Relaxed structures: Pm-3m RuAl(110) on Fm-3m TiC(100)

3 cells of RuAl(110) on 4 of TiC(100), with [1-10] along [001]; the film is strained by +2.7% and −3.2% in the plane and +0.8% along its normal. The learned potential PET-MAD placed the film on the substrate, for up to three pairs of terminations. DFT then relaxed up to 6 Å on each side of the interface, with the rest of the substrate held and the rest of the film rigid, and the same atoms of each slab alone.

The interface (18 Al, 24 C, 18 Ru and 24 Ti atoms), relaxed in r2SCAN+rVV10:
84
Lattice="3.0589 3.0589 0 -6.1178 6.1178 0 0 0 38.4" pbc="T T F"
C -0.001 3.059 7.464
C 3.058 3.059 7.464
C -3.06 6.118 7.464
C -0.001 6.118 7.464
Ti 1.528 1.53 7.564
Ti -1.531 4.589 7.564
Ti 1.528 4.589 7.564
Ti -1.531 7.648 7.564
C 1.528 1.529 9.637
C -1.531 4.588 9.637
C 1.528 4.588 9.637
C -1.531 7.647 9.637
Ti -0.001 0.002 9.653
Ti -3.06 3.061 9.653
Ti -0.001 3.061 9.653
Ti -3.06 6.12 9.653
Ti -1.53 1.532 11.798
Ti 1.528 1.532 11.798
C 0 3.058 11.79
C 3.058 3.058 11.79
Ti -4.589 4.591 11.798
Ti -1.53 4.591 11.798
C -3.059 6.117 11.79
C 0 6.117 11.79
Ti -0.002 3.058 13.947
Ti 3.051 3.065 13.937
Ti -3.061 6.118 13.928
Ti 0.005 6.111 13.937
C 1.529 1.529 13.971
C -4.589 4.59 13.973
C -1.532 4.59 13.971
C 1.527 4.588 13.952
Ti -1.532 7.646 16.024
C -0.011 3.05 16.108
Ti -1.538 4.603 16.074
Ti 1.518 4.579 16.094
C -3.062 6.116 16.138
C -0.018 6.131 16.119
Ti -4.575 7.641 16.074
C -3.047 9.16 16.119
Ti -0.043 0.053 18.188
Ti -3.007 3.018 18.188
Ti -0.04 3.021 18.165
C 1.495 4.556 18.238
Ti -3.05 6.128 18.212
C -1.551 4.588 18.507
C -4.59 7.627 18.507
C -4.589 4.59 18.815
Ru 1.075 4.136 20.291
Ru -1.264 5.98 20.324
Ru -3.199 7.915 20.324
Al 0.461 1.483 20.534
Al -1.578 3.522 20.534
Al -3.778 5.401 20.632
Al 1.96 2.985 22.514
Al -0.075 5.021 22.514
Ru -0.561 2.5 22.582
Ru -2.648 4.472 22.584
Ru -4.707 6.531 22.584
Al -2.154 7.025 22.596
Al 0.409 1.446 24.697
Al -1.615 3.47 24.697
Ru 0.936 3.997 24.67
Al -3.672 5.507 24.696
Ru -1.114 6.011 24.682
Ru -3.168 8.065 24.682
Ru -0.605 2.455 26.809
Al 1.943 2.965 26.794
Ru -2.645 4.494 26.809
Al -0.096 5.004 26.794
Ru -4.684 6.534 26.809
Al -2.136 7.043 26.794
Al 0.412 1.433 28.919
Al -1.627 3.472 28.919
Ru 0.922 3.982 28.895
Al -3.667 5.512 28.919
Ru -1.117 6.021 28.895
Ru -3.156 8.06 28.895
Ru -0.608 2.45 31.003
Al 1.939 2.961 31.001
Ru -2.647 4.489 31.003
Al -0.1 5 31.001
Ru -4.686 6.528 31.003
Al -2.139 7.039 31.001

The strained slab of Pm-3m RuAl(110) alone (18 Al and 18 Ru atoms), relaxed in r2SCAN+rVV10:
36
Lattice="3.0589 3.0589 0 -6.1178 6.1178 0 0 0 24" pbc="T T F"
Al 0.411 1.433 6.699
Al -1.628 3.473 6.699
Al -3.668 5.512 6.699
Ru 0.921 3.983 6.753
Ru -1.119 6.022 6.753
Ru -3.158 8.061 6.753
Ru -0.609 2.453 8.824
Ru -2.648 4.492 8.824
Ru -4.688 6.532 8.824
Al 1.94 2.963 8.85
Al -0.099 5.002 8.85
Al -2.139 7.041 8.85
Al 0.411 1.433 10.932
Al -1.628 3.473 10.932
Ru 0.92 3.983 10.945
Al -3.668 5.512 10.932
Ru -1.119 6.022 10.945
Ru -3.158 8.061 10.945
Al 1.94 2.963 13.049
Al -0.099 5.002 13.049
Al -2.139 7.042 13.049
Ru -0.608 2.454 13.064
Ru -2.647 4.493 13.064
Ru -4.687 6.532 13.064
Ru 0.919 3.98 15.15
Ru -1.12 6.02 15.15
Ru -3.159 8.059 15.15
Al 0.409 1.431 15.174
Al -1.63 3.471 15.174
Al -3.669 5.51 15.174
Ru -0.611 2.448 17.258
Al 1.937 2.959 17.256
Ru -2.65 4.488 17.258
Al -0.103 4.998 17.256
Ru -4.689 6.527 17.258
Al -2.142 7.038 17.256
